Relaxed crystal structures

CsCdP (P4/nmm), relaxed in HSE06:
{"group": "P4/nmm", "origin": 2, "cell": {"a": 4.556, "c": 8.783}, "sites": [["Cs", "2c", 0.25, 0.25, 0.3449], ["Cd", "2a", 0.75, 0.25, 0], ["P", "2c", 0.25, 0.25, 0.8275]]}

HgCd3Te4 (I-42m), relaxed in HSE06:
{"group": "I-42m", "cell": {"a": 6.562, "c": 13.125}, "sites": [["Hg", "2a", 0, 0, 0], ["Cd", "2b", 0, 0, 0.5], ["Cd", "4d", 0, 0.5, 0.25], ["Te", "8i", 0.2499, 0.2499, 0.3749]]}
